Relaxed structures from a DFT study of a Si vacancy near the interface of SiO2 on Si(001) (model 3)

They can include metastable forms and reference structures, such as a clean host or a free molecule. Learned potentials proposed many of the starting structures, and made any amorphous part.

A periodic cell (H12O138Si265, charge +1, net moment 1 μB), relaxed in HSE06:
415
Lattice="10.8886 10.8886 0 -10.8886 10.8886 0 0.5359 0.1607 30.0152" pbc="T T T"
O -8.071 8.196 0.19
O 2.822 8.196 0.187
O -2.565 2.71 0.286
O -2.57 13.609 0.285
Si 1.671 7.105 0.637
Si 4.405 15.01 0.647
Si 1.663 17.992 0.63
Si -6.95 9.317 0.652
Si 3.938 9.32 0.652
Si -9.592 12.171 0.734
Si 1.288 12.189 0.744
Si -6.465 15.02 0.655
Si -3.413 7.407 0.812
Si -1.728 9.148 0.798
Si -3.634 12.465 0.809
Si 7.254 12.453 0.794
Si -3.424 18.273 0.812
Si -1.735 20.001 0.773
Si -1.446 3.774 0.862
Si -1.457 14.677 0.866
Si 2.845 5.426 1.887
Si 2.826 16.314 1.881
Si -2.553 5.528 1.993
Si -5.298 8.224 1.97
Si 0.099 8.22 1.994
Si 5.584 8.217 1.973
Si -8.055 10.921 1.998
Si 2.827 10.927 1.991
Si -2.562 16.417 2.016
Si 0.095 19.101 1.997
Si 8.307 10.849 2.126
Si -5.202 13.675 2.093
Si 5.675 13.663 2.067
Si 0.059 2.609 2.202
Si -2.573 10.897 2.167
Si 0.044 13.523 2.209
Si 1.501 4.089 3.335
Si -6.647 6.768 3.277
Si 4.234 6.783 3.303
Si -6.656 12.283 3.345
Si 4.223 12.286 3.337
Si -3.899 4.164 3.405
Si -1.163 6.797 3.393
Si -9.424 9.564 3.37
Si -4.038 9.585 3.431
Si 1.446 9.588 3.363
Si 6.841 9.577 3.431
Si 1.479 14.993 3.353
Si -3.907 15.079 3.446
Si -1.17 17.693 3.41
Si 9.644 12.145 3.547
Si -1.264 12.245 3.609
Si -8.002 8.171 4.647
Si 2.832 8.166 4.647
Si 0.168 5.431 4.745
Si -5.313 5.473 4.731
Si -2.601 8.177 4.7
Si -8.028 13.629 4.71
Si 2.854 13.64 4.705
Si -2.616 19.061 4.717
Si -2.592 2.734 4.766
Si 0.137 10.871 4.834
Si 5.521 10.941 4.773
Si -5.335 10.961 4.782
Si -5.32 16.376 4.775
Si 0.161 16.351 4.785
Si -2.585 13.759 4.89
Si 0.159 21.715 4.85
Si -1.202 4.07 6.099
Si -3.944 6.824 6.085
Si 1.513 6.816 6.072
Si 6.919 6.873 6.144
Si -6.684 9.534 6.067
Si -1.258 9.508 6.118
Si 4.128 9.553 6.051
Si -9.378 12.26 6.105
Si -3.962 12.319 6.135
Si 1.481 12.3 6.099
Si 6.92 12.272 6.111
Si -6.684 14.994 6.093
Si 4.233 14.978 6.072
Si 1.56 17.707 6.07
Si -1.262 20.354 6.147
Si -1.23 15.177 6.297
Si -2.582 5.437 7.427
Si 0.123 8.146 7.436
Si -5.309 8.193 7.436
Si 5.486 8.216 7.421
Si -8.016 10.896 7.438
Si 2.807 10.908 7.445
Si 2.908 16.355 7.442
Si 0.205 19.038 7.432
Si 0.133 2.704 7.467
Si 2.843 5.455 7.456
Si -2.602 10.911 7.457
Si 8.277 10.878 7.457
Si 0.108 13.639 7.478
Si 5.577 13.629 7.454
Si -5.309 13.676 7.468
Si -2.599 16.655 7.747
Si 1.492 4.07 8.805
Si -1.221 6.78 8.79
Si 4.192 6.818 8.822
Si 1.458 9.525 8.794
Si 6.907 9.488 8.774
Si -3.969 9.555 8.809
Si 4.222 12.236 8.763
Si 9.649 12.225 8.818
Si -6.668 12.28 8.788
Si -1.242 12.258 8.834
Si 1.561 14.942 8.761
Si -3.952 15.045 8.845
Si 6.959 14.97 8.802
Si 4.254 17.706 8.82
Si 1.507 20.411 8.796
Si -2.616 18.717 9.809
Si -2.598 8.149 10.111
Si 5.556 10.888 10.145
Si 0.109 21.708 10.147
Si 0.126 5.413 10.154
Si 5.517 5.421 10.196
Si 2.813 8.177 10.17
Si -5.337 10.934 10.152
Si 0.116 10.873 10.17
Si -8.049 13.582 10.159
Si -2.626 13.62 10.177
Si 2.908 13.585 10.179
Si 8.29 13.595 10.181
Si 5.62 16.334 10.165
Si 2.878 19.075 10.161
Si 0.335 16.152 10.3
Si -1.291 20.17 11.275
Si 4.187 4.047 11.542
Si -1.22 4.067 11.53
Si -3.915 6.807 11.521
Si 1.482 6.761 11.514
Si -1.27 9.491 11.485
Si -6.686 9.587 11.518
Si 4.175 9.57 11.5
Si -9.398 12.194 11.491
Si 1.517 12.228 11.493
Si 6.886 12.242 11.521
Si -4.022 12.289 11.549
Si -1.265 14.982 11.526
Si 4.275 14.957 11.516
Si -3.944 17.657 11.464
Si 1.553 17.685 11.535
Si 8.227 10.703 12.671
Si 0.158 2.67 12.828
Si 0.058 8.082 12.824
Si -5.3 8.213 12.802
Si 5.576 8.196 12.765
Si -2.678 10.839 12.797
Si 0.191 13.6 12.829
Si 0.045 18.949 12.792
Si -2.569 5.436 12.902
Si 2.876 5.426 12.888
Si -8.049 10.906 12.929
Si 2.846 10.909 12.932
Si -2.598 16.344 12.908
Si 2.95 16.302 12.891
Si 5.573 13.626 12.969
Si -5.352 13.652 12.983
Si 9.597 12.099 13.957
Si -1.293 12.212 14.035
Si 1.428 9.428 14.111
Si 1.419 20.303 14.089
Si 1.533 4.022 14.21
Si 4.277 6.863 14.164
Si -4.005 9.52 14.243
Si 6.888 9.489 14.196
Si 1.568 14.934 14.207
Si 4.3 17.769 14.195
Si -1.241 6.778 14.313
Si -3.941 15.037 14.327
Si 6.968 15.021 14.31
Si -1.238 17.662 14.306
Si -6.709 12.28 14.369
Si 4.194 12.279 14.359
Si 10.872 10.721 15.355
Si -0.009 10.755 15.359
Si 8.381 13.484 15.417
Si 2.817 8.152 15.489
Si -2.518 13.556 15.501
Si 2.808 19.043 15.487
Si 0.193 5.366 15.562
Si -5.114 5.736 15.643
Si 5.75 5.754 15.638
Si -2.648 8.174 15.628
Si 8.236 8.169 15.617
Si 5.587 10.871 15.627
Si 0.21 16.264 15.556
Si 3.017 2.952 15.742
Si -5.321 10.888 15.659
Si 3.041 13.843 15.746
O 1.029 0.865 16.074
O 1.049 11.763 16.094
Si -0.814 3.602 16.698
Si -0.788 14.528 16.746
Si 4.2 4.611 16.842
Si 1.775 6.54 16.856
Si -6.9 9.614 16.863
Si 4.011 9.609 16.851
Si -1.504 9.748 16.87
Si 9.382 9.736 16.868
Si -3.635 12.032 16.895
Si 7.263 12.024 16.864
Si 4.212 15.507 16.853
Si 1.78 17.438 16.858
Si 0.792 1.992 17.215
O 2.307 2.584 17.225
Si 6.896 7.119 17.249
Si 0.809 12.895 17.229
O 2.324 13.489 17.228
Si -3.989 7.123 17.255
O 2.995 5.589 17.392
O -2.553 10.901 17.394
O 8.336 10.895 17.389
O 3.002 16.487 17.388
H 3.1 10.566 17.536
H -7.819 10.549 17.567
H -1.32 3.969 18.031
O 6.756 12.913 18.131
O -5.883 14.883 18.11
H -1.199 14.933 18.101
O 5.002 14.897 18.134
O 1.055 7.201 18.153
O -0.899 8.987 18.187
O -4.141 12.89 18.184
O 1.051 18.084 18.158
O -0.914 19.862 18.187
Si -5.534 8.53 18.377
Si 5.364 8.533 18.38
O 0.273 1.232 18.541
O 0.29 12.131 18.551
O -3.35 4.459 18.901
O -1.339 6.437 18.927
Si -0.279 7.674 18.919
Si -4.59 14.287 18.862
Si 6.306 14.286 18.855
O -3.348 15.338 18.885
O -1.342 17.32 18.933
Si -0.284 18.557 18.922
Si -2.909 6.017 19.133
Si -2.912 16.897 19.124
O -4.931 9.819 19.215
O 5.965 9.817 19.227
O -6.129 7.514 19.526
O 4.759 7.514 19.521
Si 0.019 1.236 20.134
Si 0.031 12.127 20.143
O 0.155 8.128 20.405
O -5.06 14.001 20.361
O 5.855 13.956 20.351
O 0.154 19.016 20.406
O -1.553 12.072 20.519
O 9.325 12.066 20.517
O 0.669 2.594 20.68
O -3.157 6.31 20.723
Si -5.242 10.396 20.705
Si 5.646 10.386 20.718
O -10.196 10.766 20.718
O 0.699 10.765 20.723
O -6.225 11.672 20.749
O 0.683 13.482 20.695
O -3.17 17.186 20.712
O 4.654 11.655 20.764
O -7.636 13.839 21.021
O 3.27 13.846 21.006
Si -6.322 7.664 21.134
Si 4.564 7.653 21.131
Si -6.174 13.219 21.224
Si 4.724 13.208 21.22
O -3.846 10.877 21.33
O 7.038 10.873 21.349
O 1.59 4.949 21.435
Si 0.044 9.427 21.362
O 1.603 15.84 21.43
Si 0.042 20.316 21.362
O 3.045 7.239 21.483
O -5.968 9.199 21.526
O 4.922 9.184 21.534
O 3.049 18.137 21.488
Si 1.781 3.33 21.581
O -1.535 9.696 21.608
O 9.351 9.694 21.61
Si -2.294 11.123 21.617
Si 8.592 11.12 21.622
Si 1.803 14.222 21.581
O -5.349 6.695 21.973
O 5.531 6.677 21.968
Si -3.863 6.107 22.176
Si -3.868 16.987 22.168
Si 2.333 6.065 22.337
Si 2.339 16.959 22.336
O -3.918 4.551 22.632
O -3.912 15.433 22.636
O 5.226 13.394 22.747
O 0.778 9.153 22.762
O -5.666 13.394 22.751
O 0.781 20.045 22.76
O 1.525 2.796 23.079
O 3.475 5.249 23.139
O -2.154 11.801 23.065
O 8.743 11.799 23.07
O 1.563 13.688 23.081
O 3.482 16.144 23.137
O 1.351 6.705 23.439
O -3.149 6.94 23.369
O 1.349 17.593 23.434
O -3.15 17.83 23.351
Si -4.686 14.371 23.593
Si 6.204 14.372 23.59
H 1.964 3.211 23.825
H 1.987 14.117 23.828
Si 0.668 18.961 23.948
Si 0.669 8.073 23.953
O -0.859 7.751 24.276
O -0.862 18.643 24.265
O -3.673 13.438 24.431
O 7.221 13.442 24.426
Si -2.794 12.085 24.51
Si 8.095 12.086 24.511
Si 3.926 5.104 24.67
Si -2.295 7.217 24.715
O -5.558 15.211 24.666
O 5.33 15.206 24.666
Si 3.931 15.999 24.669
Si -2.298 18.107 24.699
O -3.701 10.807 24.962
O 7.18 10.81 24.957
O 2.747 4.205 25.336
O 1.367 8.654 25.269
O 2.744 15.114 25.339
O 4.091 17.448 25.345
O 1.365 19.536 25.267
O 4.074 6.552 25.352
O -2.145 5.827 25.547
O -1.559 12.338 25.52
O 9.324 12.335 25.529
O -2.148 16.714 25.528
O -2.938 8.366 25.67
O 7.944 8.364 25.653
O -5.447 8.832 25.769
O 5.434 8.825 25.758
Si 6.879 9.552 25.94
H -8.044 10.6 25.891
H 2.835 10.61 25.909
Si -4.001 9.556 25.953
O 0.768 2.684 26.191
O 0.767 13.581 26.179
Si -6.341 7.652 26.446
Si 4.54 7.65 26.445
Si -8.744 9.434 26.44
Si 2.139 9.438 26.449
Si 2.044 3.565 26.64
Si -0.728 13.129 26.646
Si 2.042 14.457 26.636
Si -0.729 2.234 26.656
O -1.523 3.612 27.003
Si -1.907 5.192 27.016
O -1.526 14.504 26.991
Si -1.907 16.084 26.999
O -7.655 8.377 27.055
O 3.23 8.381 27.059
O 3.136 13.51 27.349
O 6.927 10.171 27.447
O -7.752 13.516 27.367
O 5.318 15.034 27.445
O -3.953 10.182 27.456
O -5.571 15.037 27.45
O 1.635 4.774 27.619
O -5.494 6.827 27.565
O 5.391 6.83 27.566
O 1.077 9.941 27.569
O 1.633 15.652 27.632
O 1.091 20.837 27.561
O -0.695 6.019 27.733
O -0.69 16.913 27.707
O -5.501 12.339 27.792
O 5.383 12.332 27.78
O -3.273 16.271 27.836
O -3.275 5.374 27.852
O -0.54 12.076 27.871
O 10.348 12.066 27.879
Si -6.303 13.715 28.047
Si 4.581 13.71 28.034
Si -4.853 16.338 28.12
Si 6.032 16.333 28.123
Si -4.725 11.116 28.529
Si 6.162 11.112 28.517
Si 0.588 5.516 28.591
Si 0.139 10.78 28.583
Si 11.031 10.766 28.581
Si 0.582 16.415 28.584
O 9.934 9.748 29.217
O -0.963 9.78 29.239
O 1.392 6.704 29.336
O -5.783 10.189 29.335
O 5.11 10.19 29.337
O 1.388 17.606 29.322
H -3.157 7.329 29.393
H -3.166 18.175 29.398
O -3.674 11.802 29.541
O 7.223 11.804 29.514
O -6.465 14.024 29.632
O 4.409 14.018 29.616
O 0.032 4.441 29.651
O 0.008 15.361 29.655
O -5.097 16.249 29.729
O 5.773 16.247 29.729
H 2.394 2.392 29.788
H 2.372 13.323 29.814
O -9.913 11.243 29.879
O 0.982 11.266 29.87

A periodic cell (H12O138Si265), relaxed in HSE06:
415
Lattice="10.8886 10.8886 0 -10.8886 10.8886 0 0.5359 0.1607 30.0152" pbc="T T T"
O -8.074 8.182 0.201
O 2.835 8.171 0.203
O -2.556 2.683 0.296
O -2.572 13.599 0.298
Si 1.673 7.088 0.653
Si -6.954 9.301 0.674
Si 3.947 9.302 0.67
Si -6.468 15.006 0.663
Si 4.404 15.001 0.664
Si 1.662 17.977 0.651
Si -3.416 7.389 0.827
Si -1.732 9.137 0.809
Si -9.59 12.151 0.768
Si 1.288 12.181 0.755
Si 7.26 12.432 0.815
Si -3.638 12.455 0.821
Si -3.418 18.259 0.832
Si -1.73 19.987 0.798
Si -1.433 3.734 0.892
Si -1.458 14.667 0.882
Si 2.833 5.401 1.894
Si 2.826 16.301 1.902
Si -2.537 5.507 1.997
Si -5.303 8.206 1.99
Si 0.1 8.213 2.001
Si 5.594 8.199 2
Si -8.065 10.893 2.033
Si 2.829 10.915 1.996
Si -2.559 16.405 2.04
Si 0.095 19.08 2.024
Si 5.68 13.649 2.074
Si -5.208 13.661 2.103
Si 8.309 10.826 2.157
Si -2.577 10.888 2.178
Si 0.045 13.513 2.224
Si 0.045 2.546 2.257
Si 1.49 4.059 3.346
Si -6.65 6.75 3.306
Si 4.215 6.767 3.305
Si 4.23 12.27 3.344
Si -3.876 4.137 3.409
Si -1.159 6.786 3.4
Si -9.427 9.532 3.413
Si -4.04 9.575 3.441
Si 1.438 9.588 3.368
Si -6.66 12.268 3.358
Si 1.478 14.984 3.376
Si -1.167 17.674 3.443
Si 6.86 9.548 3.473
Si -3.919 15.07 3.458
Si 9.652 12.061 3.624
Si -1.275 12.247 3.623
Si 2.819 8.16 4.647
Si -5.284 5.454 4.729
Si -8.009 8.143 4.691
Si -2.594 8.171 4.706
Si -8.049 13.595 4.723
Si 2.867 13.628 4.712
Si -2.585 2.697 4.784
Si 0.165 5.413 4.752
Si 0.137 10.88 4.842
Si 5.524 10.924 4.785
Si -5.334 10.951 4.792
Si 0.169 16.342 4.823
Si -5.356 16.355 4.773
Si -2.601 19.027 4.781
Si -2.591 13.766 4.911
Si 0.14 21.591 4.963
Si -1.2 4.049 6.107
Si -3.932 6.817 6.09
Si 1.503 6.81 6.074
Si 6.863 6.852 6.141
Si -6.676 9.521 6.079
Si -1.258 9.514 6.121
Si 4.103 9.556 6.052
Si -9.39 12.216 6.122
Si 6.948 12.221 6.13
Si -3.969 12.318 6.143
Si 1.47 12.32 6.108
Si 4.286 14.942 6.062
Si -6.714 14.973 6.095
Si 1.582 17.669 6.133
Si -1.256 15.199 6.329
Si -1.209 20.155 6.339
Si -2.573 5.427 7.431
Si 0.12 8.149 7.438
Si -5.29 8.189 7.443
Si 5.452 8.22 7.417
Si 2.794 10.922 7.446
Si 2.972 16.307 7.43
Si 0.129 2.678 7.476
Si 2.827 5.447 7.459
Si 8.296 10.81 7.481
Si -8.029 10.855 7.454
Si -2.591 10.927 7.462
Si 5.607 13.595 7.46
Si -5.342 13.659 7.467
Si 0.127 13.687 7.492
Si -2.683 16.681 7.768
Si 0.218 18.695 7.772
Si 1.481 4.059 8.806
Si -1.22 6.781 8.791
Si 4.168 6.82 8.822
Si 1.446 9.539 8.794
Si 6.854 9.494 8.788
Si -3.955 9.567 8.808
Si 9.65 12.195 8.828
Si -6.687 12.259 8.791
Si -1.238 12.297 8.827
Si 4.199 12.259 8.768
Si -3.999 15.037 8.834
Si 1.563 15.015 8.781
Si 6.97 14.96 8.806
Si 4.271 17.706 8.822
Si 1.526 20.354 8.82
Si 0.235 16.649 9.816
Si -2.696 18.701 9.778
Si -2.589 8.16 10.111
Si 5.522 10.907 10.144
Si 0.115 21.676 10.146
Si 0.122 5.411 10.154
Si 5.489 5.422 10.196
Si -7.947 8.215 10.198
Si 2.796 8.188 10.169
Si 0.114 10.904 10.164
Si -5.3 10.97 10.152
Si -8.06 13.573 10.16
Si 2.89 13.631 10.155
Si 8.294 13.581 10.182
Si -2.591 13.702 10.163
Si 5.635 16.334 10.164
Si -1.314 20.144 11.248
Si -1.168 15.21 11.304
Si 4.168 4.048 11.54
Si -1.221 4.061 11.529
Si -3.904 6.814 11.518
Si 1.471 6.768 11.512
Si 6.9 6.788 11.464
Si -1.266 9.514 11.477
Si -6.631 9.624 11.529
Si 4.147 9.593 11.5
Si -9.404 12.18 11.488
Si 6.877 12.24 11.518
Si -3.981 12.343 11.53
Si 1.51 12.276 11.478
Si 4.28 14.963 11.509
Si 1.563 17.683 11.459
Si 8.222 10.694 12.654
Si 0.161 13.738 12.696
Si 0.069 18.949 12.746
Si 0.157 2.664 12.823
Si 0.053 8.099 12.818
Si -5.273 8.23 12.805
Si 5.544 8.217 12.763
Si -2.662 10.877 12.787
Si 2.939 16.333 12.844
Si -2.569 16.369 12.827
Si -2.564 5.439 12.898
Si 2.865 5.433 12.886
Si -8.035 10.917 12.925
Si 2.823 10.944 12.92
Si 5.57 13.634 12.961
Si -5.343 13.669 12.968
Si 9.588 12.095 13.946
Si -1.265 12.301 13.958
Si 1.419 9.456 14.099
Si 1.418 20.311 14.064
Si 1.528 4.023 14.204
Si 4.259 6.879 14.162
Si -3.983 9.545 14.235
Si 6.876 9.497 14.188
Si 1.563 14.961 14.158
Si 4.295 17.781 14.164
Si -1.238 6.787 14.306
Si 6.966 15.029 14.303
Si -3.911 15.066 14.272
Si -1.235 17.682 14.263
Si -6.698 12.295 14.36
Si 4.187 12.292 14.35
Si 10.873 10.724 15.339
Si -0.021 10.815 15.307
Si 8.378 13.49 15.407
Si 2.801 8.175 15.483
Si -2.515 13.577 15.462
Si 0.209 16.284 15.518
Si 2.808 19.054 15.466
Si 0.193 5.372 15.556
Si -5.123 5.751 15.623
Si 5.763 5.763 15.603
Si -2.642 8.186 15.622
Si 8.238 8.175 15.594
Si -5.316 10.898 15.649
Si 5.58 10.884 15.621
Si 3.02 2.962 15.733
Si 3.02 13.864 15.711
O 1.024 0.869 16.069
O 1.043 11.775 16.098
Si -0.816 3.607 16.69
Si -0.794 14.554 16.712
Si 4.214 4.623 16.816
Si 1.779 6.549 16.842
Si -6.902 9.623 16.849
Si 4.008 9.618 16.849
Si 9.379 9.742 16.849
Si -1.495 9.776 16.83
Si 4.201 15.517 16.823
Si 1.776 17.448 16.831
Si 7.261 12.033 16.856
Si -3.626 12.051 16.866
Si 0.792 2 17.205
O 2.308 2.59 17.216
Si -3.999 7.137 17.238
Si 6.9 7.124 17.23
Si 0.798 12.923 17.213
O 2.311 13.521 17.204
O 3.015 5.611 17.367
O -2.546 10.92 17.376
O 8.336 10.902 17.378
O 2.998 16.499 17.372
H 3.106 10.572 17.549
H -7.818 10.562 17.552
H -1.32 3.97 18.026
O -0.858 9.019 18.14
O 6.762 12.919 18.132
O -5.874 14.904 18.095
O 4.996 14.894 18.099
H -1.209 14.965 18.064
O 1.048 18.092 18.136
O 1.06 7.19 18.152
O -4.129 12.909 18.159
O -0.918 19.871 18.174
Si -5.538 8.539 18.367
Si 5.369 8.533 18.366
O 0.279 1.246 18.539
O 0.282 12.174 18.549
Si -4.585 14.299 18.843
Si 6.299 14.3 18.833
O -3.36 4.477 18.885
O -1.352 6.473 18.906
Si -0.276 7.697 18.889
O -3.343 15.348 18.888
O -1.342 17.332 18.933
Si -0.282 18.567 18.904
Si -2.918 6.036 19.116
Si -2.913 16.909 19.115
O -4.933 9.827 19.211
O 5.973 9.815 19.217
O -6.121 7.523 19.526
O 4.769 7.517 19.518
Si 0.021 1.246 20.129
Si 0.019 12.152 20.137
O -5.062 14.001 20.341
O 5.837 13.985 20.332
O 0.149 8.15 20.38
O 0.165 19.026 20.387
O -1.565 12.093 20.52
O 9.327 12.074 20.517
O 0.666 2.603 20.684
O -3.153 6.311 20.716
Si -5.248 10.408 20.695
Si 5.65 10.392 20.701
O -10.195 10.776 20.716
O 0.685 10.785 20.713
O -6.239 11.678 20.737
O 4.662 11.666 20.74
O 0.668 13.499 20.708
O -3.172 17.195 20.708
O 3.26 13.841 21.009
O -7.638 13.854 21.011
Si -6.31 7.673 21.134
Si 4.569 7.662 21.125
Si -6.177 13.227 21.206
Si 4.723 13.217 21.203
Si 0.031 9.442 21.342
O -3.858 10.9 21.327
O 7.038 10.879 21.341
Si 0.044 20.32 21.347
O 1.587 4.959 21.435
O 1.609 15.848 21.434
O 3.051 7.245 21.479
O -5.967 9.211 21.525
O 4.92 9.196 21.523
O 3.063 18.14 21.494
Si 1.781 3.34 21.578
O -1.551 9.706 21.582
O 9.351 9.692 21.592
Si -2.304 11.135 21.609
Si 8.594 11.12 21.614
Si 1.798 14.229 21.587
O -5.333 6.713 21.981
O 5.535 6.693 21.974
Si -3.851 6.111 22.172
Si -3.865 16.994 22.164
Si 2.333 6.077 22.334
Si 2.349 16.964 22.34
O -3.916 4.554 22.63
O -3.918 15.44 22.633
O 0.756 9.166 22.747
O -5.668 13.399 22.734
O 5.232 13.395 22.73
O 0.775 20.045 22.749
O 1.534 2.804 23.077
O 3.467 5.256 23.143
O -2.157 11.789 23.069
O 8.745 11.783 23.069
O 1.558 13.7 23.089
O 3.486 16.143 23.143
O 1.348 6.724 23.43
O -3.12 6.927 23.369
O 1.358 17.6 23.437
O -3.139 17.828 23.351
Si -4.69 14.371 23.584
Si 6.207 14.369 23.581
H 1.965 3.224 23.824
H 1.989 14.125 23.834
Si 0.67 8.093 23.945
Si 0.672 18.969 23.944
O -0.85 7.767 24.303
O -0.854 18.644 24.275
O -3.68 13.434 24.421
O 7.223 13.435 24.414
Si -2.8 12.082 24.512
Si 8.094 12.077 24.508
Si 3.92 5.101 24.673
Si -2.284 7.215 24.726
O -5.566 15.203 24.661
O 5.331 15.194 24.665
Si 3.934 15.99 24.675
Si -2.292 18.105 24.702
O -3.705 10.806 24.975
O 7.176 10.806 24.96
O 1.391 8.686 25.244
O 2.74 4.203 25.342
O 2.748 15.106 25.349
O 1.378 19.554 25.253
O 4.074 6.546 25.358
O 4.095 17.438 25.351
O -1.565 12.34 25.52
O 9.323 12.329 25.527
O -2.143 16.715 25.534
O -2.123 5.83 25.566
O -2.947 8.359 25.673
O 7.944 8.363 25.653
O -5.454 8.826 25.778
O 5.434 8.818 25.768
Si 6.878 9.549 25.947
H -8.035 10.603 25.924
H 2.851 10.622 25.947
Si -4.007 9.551 25.963
O 0.766 2.672 26.196
O 0.767 13.575 26.185
Si -8.744 9.431 26.449
Si -6.344 7.643 26.455
Si 4.538 7.643 26.454
Si 2.144 9.443 26.456
Si 2.041 3.554 26.645
Si 2.043 14.449 26.645
Si -0.732 2.22 26.66
Si -0.73 13.124 26.65
O -1.528 3.597 27.007
Si -1.907 5.178 27.033
O -1.525 14.501 26.994
Si -1.905 16.082 27.005
O -7.663 8.363 27.059
O 3.225 8.372 27.062
O -7.751 13.505 27.367
O 3.136 13.498 27.356
O -3.962 10.168 27.47
O 6.929 10.167 27.451
O -5.568 15.024 27.451
O 5.311 15.023 27.454
O 1.628 4.757 27.629
O -5.499 6.818 27.575
O 5.387 6.818 27.572
O 1.066 9.93 27.567
O 1.632 15.642 27.642
O 1.077 20.817 27.562
O -0.687 16.908 27.715
O -0.703 5.987 27.781
O -5.506 12.323 27.796
O 5.384 12.321 27.806
O -3.275 16.266 27.837
O -3.284 5.361 27.852
O 10.341 12.049 27.878
O -0.544 12.066 27.871
Si -6.303 13.703 28.05
Si 4.578 13.699 28.05
Si -4.854 16.326 28.127
Si 6.025 16.323 28.133
Si -4.732 11.105 28.544
Si 6.166 11.097 28.536
Si 0.591 5.485 28.624
Si 0.136 10.772 28.589
Si 11.032 10.756 28.59
Si 0.58 16.404 28.597
O 9.94 9.743 29.242
O -0.966 9.774 29.248
O 5.118 10.166 29.348
O 1.387 17.591 29.338
O 1.393 6.682 29.352
H -3.163 7.317 29.408
O -5.788 10.183 29.358
H -3.161 18.158 29.418
O -3.676 11.799 29.544
O 7.232 11.778 29.533
O -6.464 14.012 29.632
O 4.403 14.013 29.629
O 0.066 4.396 29.689
O -0.002 15.348 29.66
O -5.099 16.235 29.733
O 5.768 16.237 29.738
H 2.365 13.322 29.828
H 2.406 2.401 29.858
O -9.891 11.245 29.865
O 0.989 11.262 29.866
